Relaxed structures: Pm-3m BaMoO3(100) on Fm-3m Pt(100)

1 cell of BaMoO3(100) on 2 of Pt(100), with [001] along [001]; the film is strained by −2.4% and −2.4% in the plane and +2.0% along its normal. The learned potential PET-MAD placed the film on the substrate, for up to three pairs of terminations. DFT then relaxed up to 6 Å on each side of the interface, with the rest of the substrate held and the rest of the film rigid, and the same atoms of each slab alone.

The interface (3 Ba, 3 Mo, 9 O and 12 Pt atoms), relaxed in r2SCAN+rVV10:
27
Lattice="2.7828 2.7828 0 -2.7828 2.7828 0 0 0 35.84" pbc="T T F"
Pt -1.391 1.393 6.596
Pt 1.392 1.393 6.596
Pt 0 2.783 8.509
Pt 2.782 2.782 8.509
Pt 1.39 1.391 10.47
Pt 1.39 4.174 10.47
Pt -0.001 2.783 12.393
Pt 2.781 2.783 12.424
Pt 1.39 1.392 14.365
Pt 1.39 4.174 14.365
Pt 2.781 2.783 16.26
Pt -0.001 2.783 16.395
Mo -0.002 2.783 18.688
O 1.39 1.392 19.1
O 1.39 4.175 19.1
Ba 2.781 2.783 20.98
O -0.001 2.783 21.362
O 1.39 1.392 23.31
Mo -0.001 2.783 23.264
O 1.39 4.175 23.31
O 0 2.784 25.323
Ba 2.78 2.782 25.334
O 1.392 1.392 27.415
Mo 0 2.783 27.396
O 1.391 4.174 27.416
Ba 0.002 0.002 29.409
O -0.002 2.781 29.452

The strained slab of Pm-3m BaMoO3(100) alone (3 Ba, 3 Mo and 9 O atoms), relaxed in r2SCAN+rVV10:
15
Lattice="2.7828 2.7828 0 -2.7828 2.7828 0 0 0 24" pbc="T T F"
O 1.386 1.39 6.834
O 1.386 4.173 6.834
Mo -0.005 2.781 6.912
Ba 2.778 2.781 8.797
O -0.005 2.781 8.903
O 1.386 1.39 10.957
Mo -0.005 2.781 10.967
O 1.386 4.173 10.957
O -0.004 2.783 13.005
Ba 2.776 2.781 13.015
O 1.387 1.39 15.097
Mo -0.004 2.781 15.078
O 1.387 4.172 15.098
O -0.006 2.779 17.134
Ba 2.78 2.783 17.09

The interface (3 Ba, 3 Mo, 9 O and 12 Pt atoms), relaxed in r2SCAN+rVV10:
27
Lattice="2.7828 2.7828 0 -2.7828 2.7828 0 0 0 38.4" pbc="T T F"
Pt -1.391 1.393 7.653
Pt 1.392 1.393 7.653
Pt 0 2.783 9.565
Pt 2.782 2.782 9.565
Pt 1.39 1.391 11.526
Pt 1.39 4.174 11.526
Pt 0 0 13.465
Pt 0 2.783 13.465
Pt -1.39 1.391 15.416
Pt -1.39 4.173 15.397
Pt -2.781 2.782 17.333
Pt 0.002 2.782 17.333
Ba -1.386 4.171 20.076
O -1.385 1.385 20.659
Mo -1.384 1.385 22.519
O -2.776 2.776 22.585
O 0.007 2.776 22.585
O -1.384 1.384 24.633
Ba -1.384 4.167 24.565
Mo -1.384 1.384 26.639
O -2.775 2.776 26.66
O 0.007 2.776 26.661
O 1.398 4.164 28.719
Ba -1.386 4.167 28.753
Mo -1.383 1.385 30.679
O -2.775 2.777 30.765
O 0.006 2.774 30.763

The strained slab of Pm-3m BaMoO3(100) alone (3 Ba, 3 Mo and 9 O atoms), relaxed in r2SCAN+rVV10:
15
Lattice="2.7828 2.7828 0 -2.7828 2.7828 0 0 0 24" pbc="T T F"
Ba -1.382 4.164 6.822
O 1.401 4.164 6.792
Mo 1.4 4.165 8.844
O 0.009 2.773 8.854
O 0.009 5.556 8.854
Ba -1.383 4.164 10.93
O 1.4 4.165 10.986
O -2.773 2.774 13.028
O 0.009 2.773 13.03
Mo 1.4 4.165 13.008
Ba -1.384 4.164 15.122
O 1.4 4.162 15.087
Mo -1.381 1.383 17.047
O -2.774 2.775 17.133
O 0.008 2.772 17.132
